Relaxed surfaces of PtBi2 (Pa-3)

Miller indices refer to the conventional cell with roughly a = 6.8 Å. A slab's termination, or an adsorbate's site, needn't be the most stable one. Unless it was free, the lattice is the bulk crystal's, which may come from another functional.

A (100) slab with CO added as an adsorbate (16 Bi, 1 C, 1 O and 8 Pt atoms), relaxed in RPBE with the first 18 atoms held:
26
Lattice="6.8867 0 0 0 6.8867 0 0 0 26.5759" pbc="T T F"
Bi 2.391 1.369 6.115
Bi 1.052 4.813 6.115
Pt 0.111 0.28 7.297
Pt 3.332 3.724 7.297
Bi 5.979 2.848 7.648
Bi 4.351 6.292 7.648
Bi 2.422 2.133 9.45
Bi 1.021 5.577 9.45
Pt 6.823 3.151 10.341
Pt 3.507 6.594 10.341
Bi 6.064 0.552 11.158
Bi 4.266 3.996 11.158
Bi 2.62 0.552 12.918
Bi 0.823 3.996 12.918
Pt 3.379 3.151 13.735
Pt 0.064 6.594 13.735
Bi 5.866 2.133 14.626
Bi 4.464 5.577 14.626
Bi 0.921 5.861 16.334
Bi 2.662 2.463 16.371
Pt 0.04 3.289 16.883
Pt 3.556 6.668 17.172
Bi 6.07 0.9 18.02
Bi 4.616 4.169 18.1
C 2.898 0.097 18.928
O 2.535 0.273 20.018

A (100) slab (16 Bi and 8 Pt atoms), relaxed in RPBE with the first 18 atoms held:
24
Lattice="6.8867 0 0 0 6.8867 0 0 0 26.5759" pbc="T T F"
Bi 2.391 1.369 6.115
Bi 1.052 4.813 6.115
Pt 0.111 0.28 7.297
Pt 3.332 3.724 7.297
Bi 5.979 2.848 7.648
Bi 4.351 6.292 7.648
Bi 2.422 2.133 9.45
Bi 1.021 5.577 9.45
Pt 6.823 3.151 10.341
Pt 3.507 6.594 10.341
Bi 6.064 0.552 11.158
Bi 4.266 3.996 11.158
Bi 2.62 0.552 12.918
Bi 0.823 3.996 12.918
Pt 3.379 3.151 13.735
Pt 0.064 6.594 13.735
Bi 5.866 2.133 14.626
Bi 4.464 5.577 14.626
Bi 2.532 2.828 16.426
Bi 0.905 6.283 16.427
Pt 3.552 0.262 16.789
Pt 6.778 3.712 16.783
Bi 5.835 1.358 17.964
Bi 4.492 4.787 17.965
